Relaxed structures from a DFT study of Mo(HN(CH3)2)(N(CH3)2)2(NH) adsorbed on Mo/N-terminated β-Mo2N(001)

They can include metastable forms and reference structures, such as a clean host or a free molecule. Learned potentials proposed many of the starting structures, and made any amorphous part.

A slab (C6H20Mo109N58), relaxed in rev-vdW-DF2 with the first 108 atoms held:
193
Lattice="12.7318 0 0 0 12.7318 0 0 0 30" pbc="T T F"
Mo 2.132 0 6
Mo 6.376 0 6
Mo 10.62 0 6
Mo 2.132 4.244 6
Mo 6.376 4.244 6
Mo 10.62 4.244 6
Mo 2.132 8.488 6
Mo 6.376 8.488 6
Mo 10.62 8.488 6
N 0.01 0 6.094
N 4.254 0 6.094
N 8.498 0 6.094
N 0.01 4.244 6.094
N 4.254 4.244 6.094
N 8.498 4.244 6.094
N 0.01 8.488 6.094
N 4.254 8.488 6.094
N 8.498 8.488 6.094
Mo 0.01 2.122 6.189
Mo 4.254 2.122 6.189
Mo 8.498 2.122 6.189
Mo 0.01 6.366 6.189
Mo 4.254 6.366 6.189
Mo 8.498 6.366 6.189
Mo 0.01 10.61 6.189
Mo 4.254 10.61 6.189
Mo 8.498 10.61 6.189
Mo 2.132 2.122 7.997
Mo 6.376 2.122 7.997
Mo 10.62 2.122 7.997
Mo 2.132 6.366 7.997
Mo 6.376 6.366 7.997
Mo 10.62 6.366 7.997
Mo 2.132 10.61 7.997
Mo 6.376 10.61 7.997
Mo 10.62 10.61 7.997
N 2.132 0 8.091
N 6.376 0 8.091
N 10.62 0 8.091
N 2.132 4.244 8.091
N 6.376 4.244 8.091
N 10.62 4.244 8.091
N 2.132 8.488 8.091
N 6.376 8.488 8.091
N 10.62 8.488 8.091
Mo 0.01 0 8.185
Mo 4.254 0 8.185
Mo 8.498 0 8.185
Mo 0.01 4.244 8.185
Mo 4.254 4.244 8.185
Mo 8.498 4.244 8.185
Mo 0.01 8.488 8.185
Mo 4.254 8.488 8.185
Mo 8.498 8.488 8.185
Mo 0.01 2.122 9.993
Mo 4.254 2.122 9.993
Mo 8.498 2.122 9.993
Mo 0.01 6.366 9.993
Mo 4.254 6.366 9.993
Mo 8.498 6.366 9.993
Mo 0.01 10.61 9.993
Mo 4.254 10.61 9.993
Mo 8.498 10.61 9.993
N 2.132 2.122 10.088
N 6.376 2.122 10.088
N 10.62 2.122 10.088
N 2.132 6.366 10.088
N 6.376 6.366 10.088
N 10.62 6.366 10.088
N 2.132 10.61 10.088
N 6.376 10.61 10.088
N 10.62 10.61 10.088
Mo 2.132 0 10.182
Mo 6.376 0 10.182
Mo 10.62 0 10.182
Mo 2.132 4.244 10.182
Mo 6.376 4.244 10.182
Mo 10.62 4.244 10.182
Mo 2.132 8.488 10.182
Mo 6.376 8.488 10.182
Mo 10.62 8.488 10.182
Mo 0.01 0 11.99
Mo 4.254 0 11.99
Mo 8.498 0 11.99
Mo 0.01 4.244 11.99
Mo 4.254 4.244 11.99
Mo 8.498 4.244 11.99
Mo 0.01 8.488 11.99
Mo 4.254 8.488 11.99
Mo 8.498 8.488 11.99
N 0.01 2.122 12.084
N 4.254 2.122 12.084
N 8.498 2.122 12.084
N 0.01 6.366 12.084
N 4.254 6.366 12.084
N 8.498 6.366 12.084
N 0.01 10.61 12.084
N 4.254 10.61 12.084
N 8.498 10.61 12.084
Mo 2.132 2.122 12.178
Mo 6.376 2.122 12.178
Mo 10.62 2.122 12.178
Mo 2.132 6.366 12.178
Mo 6.376 6.366 12.178
Mo 10.62 6.366 12.178
Mo 2.132 10.61 12.178
Mo 6.376 10.61 12.178
Mo 10.62 10.61 12.178
Mo 2.105 8.491 13.88
N 0.014 4.253 14.042
N 4.253 4.255 14.043
Mo 2.132 0.024 14.148
N 4.254 0.01 14.053
Mo 6.382 0.004 14.149
N 8.501 0.005 14.059
Mo 2.131 4.196 14.086
N 8.501 4.248 14.067
N 0.014 8.488 14.067
N 4.232 8.483 14.083
N 8.475 8.489 14.056
Mo 10.61 8.487 14.056
N 0.015 12.73 14.056
Mo 6.372 4.263 14.155
Mo 10.633 4.254 14.16
Mo 6.346 8.479 14.184
Mo 4.278 10.623 14.236
Mo 10.627 12.726 14.151
Mo 0.039 2.115 14.267
Mo 4.239 2.12 14.254
Mo 8.511 2.127 14.256
Mo 4.3 6.372 14.273
Mo 8.481 6.367 14.262
Mo 12.723 6.391 14.285
Mo 8.507 10.621 14.254
Mo 12.717 10.58 14.272
Mo 10.598 6.37 15.947
N 2.168 8.439 15.917
Mo 4.263 0.029 16.047
Mo 2.144 2.096 15.993
Mo 6.395 2.12 15.968
Mo 10.622 2.117 15.967
Mo 4.286 4.214 16.037
Mo 12.726 4.242 16.037
Mo 6.372 6.366 15.989
Mo 2.254 10.592 15.977
Mo 6.405 10.64 15.972
Mo 10.604 10.614 15.952
Mo 0.035 12.716 16.045
Mo 8.508 0.029 16.06
Mo 8.498 4.228 16.064
Mo 8.459 8.511 16.053
Mo 4.349 8.571 16.122
N 2.143 4.16 16.223
Mo 2.155 6.304 16.183
N 10.58 8.494 16.192
Mo 12.707 8.496 16.233
N 6.385 0.006 16.313
N 10.637 0 16.314
N 6.385 4.246 16.327
N 10.618 4.244 16.326
N 2.148 12.728 16.329
N 6.425 8.498 16.393
N 3.266 9.719 17.643
Mo 1.916 8.21 17.918
N 2.095 6.058 18.345
H 3.746 10.288 18.348
H 0.104 5.327 18.351
N 12.512 8.539 18.396
H 11.529 6.654 18.464
H 11.232 10.244 18.467
H 3.586 4.562 18.623
H 4.192 6.253 18.622
H 0.245 10.604 18.638
H 1.348 4.127 18.837
C 1.05 5.19 18.902
C 3.362 5.61 18.937
H 10.508 8.044 18.893
C 12.195 9.882 18.908
C 11.527 7.623 18.985
H 4.562 8.229 19.731
H 0.846 5.414 19.971
H 12.047 9.884 20.005
H 3.318 5.573 20.05
H 11.719 7.437 20.062
N 2.494 8.297 20.225
H 2.43 7.292 20.412
H 3.987 9.783 20.387
C 3.9 8.691 20.472
H 1.56 10.044 20.956
H 0.605 8.547 21.137
C 1.612 8.973 21.196
H 4.22 8.402 21.488
H 1.992 8.862 22.227

A slab (C6H20Mo109N58), relaxed in rev-vdW-DF2 with the first 108 atoms held:
193
Lattice="12.7318 0 0 0 12.7318 0 0 0 30" pbc="T T F"
Mo 2.132 0 6
Mo 6.376 0 6
Mo 10.62 0 6
Mo 2.132 4.244 6
Mo 6.376 4.244 6
Mo 10.62 4.244 6
Mo 2.132 8.488 6
Mo 6.376 8.488 6
Mo 10.62 8.488 6
N 0.01 0 6.094
N 4.254 0 6.094
N 8.498 0 6.094
N 0.01 4.244 6.094
N 4.254 4.244 6.094
N 8.498 4.244 6.094
N 0.01 8.488 6.094
N 4.254 8.488 6.094
N 8.498 8.488 6.094
Mo 0.01 2.122 6.189
Mo 4.254 2.122 6.189
Mo 8.498 2.122 6.189
Mo 0.01 6.366 6.189
Mo 4.254 6.366 6.189
Mo 8.498 6.366 6.189
Mo 0.01 10.61 6.189
Mo 4.254 10.61 6.189
Mo 8.498 10.61 6.189
Mo 2.132 2.122 7.997
Mo 6.376 2.122 7.997
Mo 10.62 2.122 7.997
Mo 2.132 6.366 7.997
Mo 6.376 6.366 7.997
Mo 10.62 6.366 7.997
Mo 2.132 10.61 7.997
Mo 6.376 10.61 7.997
Mo 10.62 10.61 7.997
N 2.132 0 8.091
N 6.376 0 8.091
N 10.62 0 8.091
N 2.132 4.244 8.091
N 6.376 4.244 8.091
N 10.62 4.244 8.091
N 2.132 8.488 8.091
N 6.376 8.488 8.091
N 10.62 8.488 8.091
Mo 0.01 0 8.185
Mo 4.254 0 8.185
Mo 8.498 0 8.185
Mo 0.01 4.244 8.185
Mo 4.254 4.244 8.185
Mo 8.498 4.244 8.185
Mo 0.01 8.488 8.185
Mo 4.254 8.488 8.185
Mo 8.498 8.488 8.185
Mo 0.01 2.122 9.993
Mo 4.254 2.122 9.993
Mo 8.498 2.122 9.993
Mo 0.01 6.366 9.993
Mo 4.254 6.366 9.993
Mo 8.498 6.366 9.993
Mo 0.01 10.61 9.993
Mo 4.254 10.61 9.993
Mo 8.498 10.61 9.993
N 2.132 2.122 10.088
N 6.376 2.122 10.088
N 10.62 2.122 10.088
N 2.132 6.366 10.088
N 6.376 6.366 10.088
N 10.62 6.366 10.088
N 2.132 10.61 10.088
N 6.376 10.61 10.088
N 10.62 10.61 10.088
Mo 2.132 0 10.182
Mo 6.376 0 10.182
Mo 10.62 0 10.182
Mo 2.132 4.244 10.182
Mo 6.376 4.244 10.182
Mo 10.62 4.244 10.182
Mo 2.132 8.488 10.182
Mo 6.376 8.488 10.182
Mo 10.62 8.488 10.182
Mo 0.01 0 11.99
Mo 4.254 0 11.99
Mo 8.498 0 11.99
Mo 0.01 4.244 11.99
Mo 4.254 4.244 11.99
Mo 8.498 4.244 11.99
Mo 0.01 8.488 11.99
Mo 4.254 8.488 11.99
Mo 8.498 8.488 11.99
N 0.01 2.122 12.084
N 4.254 2.122 12.084
N 8.498 2.122 12.084
N 0.01 6.366 12.084
N 4.254 6.366 12.084
N 8.498 6.366 12.084
N 0.01 10.61 12.084
N 4.254 10.61 12.084
N 8.498 10.61 12.084
Mo 2.132 2.122 12.178
Mo 6.376 2.122 12.178
Mo 10.62 2.122 12.178
Mo 2.132 6.366 12.178
Mo 6.376 6.366 12.178
Mo 10.62 6.366 12.178
Mo 2.132 10.61 12.178
Mo 6.376 10.61 12.178
Mo 10.62 10.61 12.178
Mo 10.593 4.245 13.878
N 0.009 0.011 14.044
N 8.501 0.01 14.041
N 4.258 0.004 14.068
N 4.23 4.245 14.056
Mo 6.365 4.242 14.051
N 8.501 4.245 14.071
N 12.719 4.238 14.084
N 0.01 8.497 14.053
Mo 2.138 8.492 14.148
N 4.257 8.493 14.058
Mo 6.384 8.484 14.148
N 8.504 8.487 14.057
Mo 10.619 8.511 14.15
Mo 10.619 12.682 14.083
Mo 2.128 0.019 14.156
Mo 6.39 0.012 14.162
Mo 2.102 4.235 14.184
Mo 0.035 6.379 14.236
Mo 0.057 2.127 14.272
Mo 4.238 2.124 14.262
Mo 8.48 2.148 14.286
Mo 8.473 6.336 14.27
Mo 4.261 6.377 14.252
Mo 4.268 10.615 14.256
Mo 8.527 10.604 14.268
Mo 12.727 10.607 14.254
Mo 6.357 2.13 15.946
N 10.656 4.19 15.916
Mo 2.128 2.122 15.988
Mo 10.739 6.345 15.975
Mo 2.16 6.396 15.972
Mo 6.356 6.372 15.95
Mo 0.019 8.517 16.047
Mo 8.522 8.466 16.048
Mo 2.151 10.608 15.967
Mo 6.377 10.605 15.968
Mo 10.631 10.581 15.992
Mo 0.045 12.702 16.038
Mo 8.484 12.73 16.038
Mo 0.107 4.327 16.122
Mo 4.216 4.272 16.053
Mo 4.267 8.515 16.059
Mo 4.256 12.716 16.065
Mo 10.644 2.054 16.18
N 6.338 4.255 16.186
Mo 8.466 4.268 16.239
N 10.634 12.644 16.218
N 2.143 0.002 16.329
N 6.376 0.001 16.328
N 2.142 8.494 16.311
N 6.394 8.489 16.312
N 10.636 8.481 16.33
N 2.183 4.255 16.392
N 11.753 5.472 17.64
Mo 10.405 3.953 17.913
H 8.578 1.074 18.302
N 10.564 1.816 18.348
H 12.229 6.064 18.332
H 7.244 2.406 18.384
N 8.278 4.264 18.405
H 12.082 0.342 18.603
H 12.649 2.045 18.678
H 7.054 5.981 18.736
H 8.806 6.304 18.699
H 6.253 3.813 18.841
H 9.827 12.597 18.756
C 9.518 0.923 18.86
C 7.255 3.357 18.942
C 11.828 1.372 18.953
C 8.05 5.577 19.03
H 0.187 4.844 19.799
H 9.296 1.102 19.931
H 7.41 3.12 20.013
H 11.748 1.304 20.058
H 8.053 5.511 20.139
N 10.875 4.386 20.198
H 10.573 5.368 20.194
C 12.309 4.374 20.578
H 12.638 3.334 20.689
H 9.023 3.77 21.016
H 10.368 2.626 21.237
C 10.091 3.688 21.235
H 12.469 4.895 21.537
H 10.29 4.102 22.239

A slab (C6H20Mo109N58), relaxed in rev-vdW-DF2 with the first 108 atoms held:
193
Lattice="12.7318 0 0 0 12.7318 0 0 0 30" pbc="T T F"
Mo 2.132 0 6
Mo 6.376 0 6
Mo 10.62 0 6
Mo 2.132 4.244 6
Mo 6.376 4.244 6
Mo 10.62 4.244 6
Mo 2.132 8.488 6
Mo 6.376 8.488 6
Mo 10.62 8.488 6
N 0.01 0 6.094
N 4.254 0 6.094
N 8.498 0 6.094
N 0.01 4.244 6.094
N 4.254 4.244 6.094
N 8.498 4.244 6.094
N 0.01 8.488 6.094
N 4.254 8.488 6.094
N 8.498 8.488 6.094
Mo 0.01 2.122 6.189
Mo 4.254 2.122 6.189
Mo 8.498 2.122 6.189
Mo 0.01 6.366 6.189
Mo 4.254 6.366 6.189
Mo 8.498 6.366 6.189
Mo 0.01 10.61 6.189
Mo 4.254 10.61 6.189
Mo 8.498 10.61 6.189
Mo 2.132 2.122 7.997
Mo 6.376 2.122 7.997
Mo 10.62 2.122 7.997
Mo 2.132 6.366 7.997
Mo 6.376 6.366 7.997
Mo 10.62 6.366 7.997
Mo 2.132 10.61 7.997
Mo 6.376 10.61 7.997
Mo 10.62 10.61 7.997
N 2.132 0 8.091
N 6.376 0 8.091
N 10.62 0 8.091
N 2.132 4.244 8.091
N 6.376 4.244 8.091
N 10.62 4.244 8.091
N 2.132 8.488 8.091
N 6.376 8.488 8.091
N 10.62 8.488 8.091
Mo 0.01 0 8.185
Mo 4.254 0 8.185
Mo 8.498 0 8.185
Mo 0.01 4.244 8.185
Mo 4.254 4.244 8.185
Mo 8.498 4.244 8.185
Mo 0.01 8.488 8.185
Mo 4.254 8.488 8.185
Mo 8.498 8.488 8.185
Mo 0.01 2.122 9.993
Mo 4.254 2.122 9.993
Mo 8.498 2.122 9.993
Mo 0.01 6.366 9.993
Mo 4.254 6.366 9.993
Mo 8.498 6.366 9.993
Mo 0.01 10.61 9.993
Mo 4.254 10.61 9.993
Mo 8.498 10.61 9.993
N 2.132 2.122 10.088
N 6.376 2.122 10.088
N 10.62 2.122 10.088
N 2.132 6.366 10.088
N 6.376 6.366 10.088
N 10.62 6.366 10.088
N 2.132 10.61 10.088
N 6.376 10.61 10.088
N 10.62 10.61 10.088
Mo 2.132 0 10.182
Mo 6.376 0 10.182
Mo 10.62 0 10.182
Mo 2.132 4.244 10.182
Mo 6.376 4.244 10.182
Mo 10.62 4.244 10.182
Mo 2.132 8.488 10.182
Mo 6.376 8.488 10.182
Mo 10.62 8.488 10.182
Mo 0.01 0 11.99
Mo 4.254 0 11.99
Mo 8.498 0 11.99
Mo 0.01 4.244 11.99
Mo 4.254 4.244 11.99
Mo 8.498 4.244 11.99
Mo 0.01 8.488 11.99
Mo 4.254 8.488 11.99
Mo 8.498 8.488 11.99
N 0.01 2.122 12.084
N 4.254 2.122 12.084
N 8.498 2.122 12.084
N 0.01 6.366 12.084
N 4.254 6.366 12.084
N 8.498 6.366 12.084
N 0.01 10.61 12.084
N 4.254 10.61 12.084
N 8.498 10.61 12.084
Mo 2.132 2.122 12.178
Mo 6.376 2.122 12.178
Mo 10.62 2.122 12.178
Mo 2.132 6.366 12.178
Mo 6.376 6.366 12.178
Mo 10.62 6.366 12.178
Mo 2.132 10.61 12.178
Mo 6.376 10.61 12.178
Mo 10.62 10.61 12.178
N 0.01 0.003 14.041
N 0.006 4.245 14.044
N 0.011 8.486 14.042
N 4.247 8.493 14.047
N 4.247 12.727 14.047
Mo 2.111 0.024 14.102
Mo 2.133 4.244 14.142
N 4.25 4.244 14.056
Mo 6.375 4.244 14.144
N 8.497 4.244 14.057
Mo 10.614 4.242 14.15
Mo 2.112 8.464 14.102
N 8.498 8.492 14.056
Mo 10.646 8.499 14.142
N 8.498 12.728 14.055
Mo 10.645 12.722 14.139
Mo 6.369 8.497 14.152
Mo 8.449 10.61 14.241
Mo 12.723 10.61 14.219
Mo 6.368 12.722 14.152
Mo 0.013 2.129 14.255
Mo 4.234 2.122 14.26
Mo 8.508 2.121 14.258
Mo 0.014 6.361 14.255
Mo 4.235 6.367 14.26
Mo 8.506 6.368 14.258
Mo 4.306 10.61 14.253
Mo 4.295 0.015 16.045
Mo 2.13 2.121 15.96
Mo 6.378 2.127 15.966
Mo 10.604 2.131 15.965
Mo 0.014 4.246 16.033
Mo 2.13 6.368 15.961
Mo 6.379 6.361 15.967
Mo 10.604 6.356 15.963
Mo 4.294 8.474 16.045
Mo 6.382 10.61 15.975
Mo 8.461 0.005 16.052
Mo 4.247 4.244 16.054
Mo 8.495 4.245 16.056
Mo 8.461 8.484 16.054
Mo 2.077 10.609 16.089
Mo 10.752 10.607 16.081
N 2.151 0.047 16.205
N 10.559 0.031 16.248
N 2.149 8.441 16.206
Mo 12.697 8.558 16.161
Mo 12.701 12.665 16.16
N 6.373 -0.001 16.343
N 2.131 4.244 16.315
N 6.37 4.244 16.299
N 10.621 4.243 16.318
N 6.373 8.489 16.342
N 10.559 8.454 16.253
N 1.804 10.614 18.053
Mo 12.643 10.632 18.16
N 12.678 0.096 18.345
N 12.67 8.402 18.347
H 10.582 0.422 18.532
H 2.057 0.212 18.598
H 11.584 1.905 18.567
H 11.567 6.59 18.56
H 10.569 8.069 18.556
H 2.048 8.303 18.605
H 1.187 1.768 18.777
H 1.193 6.738 18.786
C 11.531 0.838 18.884
C 11.53 7.653 18.89
H 2.453 10.64 18.852
C 1.143 0.676 18.98
C 1.137 7.83 18.986
H 9.261 10.777 19.105
H 11.075 9.446 19.902
N 11.181 10.464 19.937
H 11.542 0.844 19.993
H 11.562 7.614 20.003
C 9.797 10.991 20.041
H 1.106 0.551 20.081
H 1.096 7.958 20.088
H 9.815 12.073 20.202
H 9.273 10.516 20.889
H 0.22 10.271 21.088
C 11.97 10.765 21.153
H 12.123 11.848 21.232
H 11.455 10.412 22.063

A slab (C6H20Mo109N58), relaxed in rev-vdW-DF2 with the first 108 atoms held:
193
Lattice="12.7318 0 0 0 12.7318 0 0 0 30" pbc="T T F"
Mo 2.132 0 6
Mo 6.376 0 6
Mo 10.62 0 6
Mo 2.132 4.244 6
Mo 6.376 4.244 6
Mo 10.62 4.244 6
Mo 2.132 8.488 6
Mo 6.376 8.488 6
Mo 10.62 8.488 6
N 0.01 0 6.094
N 4.254 0 6.094
N 8.498 0 6.094
N 0.01 4.244 6.094
N 4.254 4.244 6.094
N 8.498 4.244 6.094
N 0.01 8.488 6.094
N 4.254 8.488 6.094
N 8.498 8.488 6.094
Mo 0.01 2.122 6.189
Mo 4.254 2.122 6.189
Mo 8.498 2.122 6.189
Mo 0.01 6.366 6.189
Mo 4.254 6.366 6.189
Mo 8.498 6.366 6.189
Mo 0.01 10.61 6.189
Mo 4.254 10.61 6.189
Mo 8.498 10.61 6.189
Mo 2.132 2.122 7.997
Mo 6.376 2.122 7.997
Mo 10.62 2.122 7.997
Mo 2.132 6.366 7.997
Mo 6.376 6.366 7.997
Mo 10.62 6.366 7.997
Mo 2.132 10.61 7.997
Mo 6.376 10.61 7.997
Mo 10.62 10.61 7.997
N 2.132 0 8.091
N 6.376 0 8.091
N 10.62 0 8.091
N 2.132 4.244 8.091
N 6.376 4.244 8.091
N 10.62 4.244 8.091
N 2.132 8.488 8.091
N 6.376 8.488 8.091
N 10.62 8.488 8.091
Mo 0.01 0 8.185
Mo 4.254 0 8.185
Mo 8.498 0 8.185
Mo 0.01 4.244 8.185
Mo 4.254 4.244 8.185
Mo 8.498 4.244 8.185
Mo 0.01 8.488 8.185
Mo 4.254 8.488 8.185
Mo 8.498 8.488 8.185
Mo 0.01 2.122 9.993
Mo 4.254 2.122 9.993
Mo 8.498 2.122 9.993
Mo 0.01 6.366 9.993
Mo 4.254 6.366 9.993
Mo 8.498 6.366 9.993
Mo 0.01 10.61 9.993
Mo 4.254 10.61 9.993
Mo 8.498 10.61 9.993
N 2.132 2.122 10.088
N 6.376 2.122 10.088
N 10.62 2.122 10.088
N 2.132 6.366 10.088
N 6.376 6.366 10.088
N 10.62 6.366 10.088
N 2.132 10.61 10.088
N 6.376 10.61 10.088
N 10.62 10.61 10.088
Mo 2.132 0 10.182
Mo 6.376 0 10.182
Mo 10.62 0 10.182
Mo 2.132 4.244 10.182
Mo 6.376 4.244 10.182
Mo 10.62 4.244 10.182
Mo 2.132 8.488 10.182
Mo 6.376 8.488 10.182
Mo 10.62 8.488 10.182
Mo 0.01 0 11.99
Mo 4.254 0 11.99
Mo 8.498 0 11.99
Mo 0.01 4.244 11.99
Mo 4.254 4.244 11.99
Mo 8.498 4.244 11.99
Mo 0.01 8.488 11.99
Mo 4.254 8.488 11.99
Mo 8.498 8.488 11.99
N 0.01 2.122 12.084
N 4.254 2.122 12.084
N 8.498 2.122 12.084
N 0.01 6.366 12.084
N 4.254 6.366 12.084
N 8.498 6.366 12.084
N 0.01 10.61 12.084
N 4.254 10.61 12.084
N 8.498 10.61 12.084
Mo 2.132 2.122 12.178
Mo 6.376 2.122 12.178
Mo 10.62 2.122 12.178
Mo 2.132 6.366 12.178
Mo 6.376 6.366 12.178
Mo 10.62 6.366 12.178
Mo 2.132 10.61 12.178
Mo 6.376 10.61 12.178
Mo 10.62 10.61 12.178
N 4.248 0.007 14.049
N 0.012 4.247 14.035
N 4.249 4.237 14.048
N 0.008 8.489 14.046
N 0.013 12.73 14.036
N 8.499 0.004 14.055
Mo 10.647 0.007 14.121
N 8.499 4.241 14.055
Mo 10.648 4.24 14.124
Mo 2.11 4.267 14.102
Mo 2.134 8.488 14.147
N 4.252 8.488 14.056
Mo 6.376 8.487 14.141
N 8.5 8.488 14.058
Mo 2.109 12.71 14.11
Mo 6.374 0.011 14.156
Mo 4.313 2.121 14.248
Mo 8.465 2.122 14.247
Mo 12.722 2.122 14.243
Mo 6.373 4.233 14.156
Mo 10.615 8.487 14.154
Mo 0.01 6.376 14.258
Mo 4.235 6.364 14.259
Mo 8.512 6.364 14.26
Mo 0.011 10.603 14.258
Mo 4.234 10.611 14.258
Mo 8.511 10.611 14.259
Mo 6.377 2.121 15.975
Mo 4.3 4.26 16.045
Mo 2.138 6.368 15.961
Mo 6.377 6.372 15.964
Mo 10.607 6.37 15.971
Mo 0.004 8.492 16.034
Mo 2.14 10.606 15.962
Mo 6.377 10.603 15.965
Mo 10.606 10.605 15.967
Mo 4.298 12.712 16.047
Mo 2.097 2.122 16.108
Mo 10.701 2.121 16.078
Mo 8.463 4.244 16.054
Mo 12.705 4.172 16.148
Mo 4.249 8.489 16.053
Mo 8.495 8.489 16.056
Mo 8.461 12.73 16.054
Mo 12.708 0.072 16.15
N 2.158 4.294 16.203
N 10.569 4.272 16.236
N 2.157 12.68 16.215
N 10.569 12.704 16.23
N 6.377 0.001 16.345
N 6.379 4.242 16.346
N 2.127 8.488 16.319
N 6.371 8.487 16.296
N 10.616 8.489 16.322
Mo 0.042 2.143 18.091
N 1.936 2.122 18.104
N 12.691 4.331 18.319
N 12.664 12.676 18.322
H 11.31 5.953 18.509
H 1.101 6.114 18.533
H 2.054 4.59 18.575
H 11.326 11.033 18.587
H 2.024 12.395 18.568
H 10.554 12.652 18.604
H 10.591 4.318 18.665
H 2.667 2.102 18.831
H 1.029 10.912 18.774
C 11.479 4.919 18.901
C 1.112 5.056 18.88
C 11.448 12.095 18.908
C 1.077 12.006 18.956
H 11.578 5.019 20
H 1.069 5.088 19.985
H 11.504 12.072 20.018
H 1.069 12.137 20.063
H 10.39 1.715 20.155
N 12.483 1.951 20.415
H 12.668 0.944 20.455
C 11.09 2.147 20.881
H 1.735 2.426 20.977
H 10.885 3.22 20.961
C 0.711 2.591 21.335
H 0.52 3.67 21.368
H 10.931 1.68 21.87
H 0.614 2.186 22.358
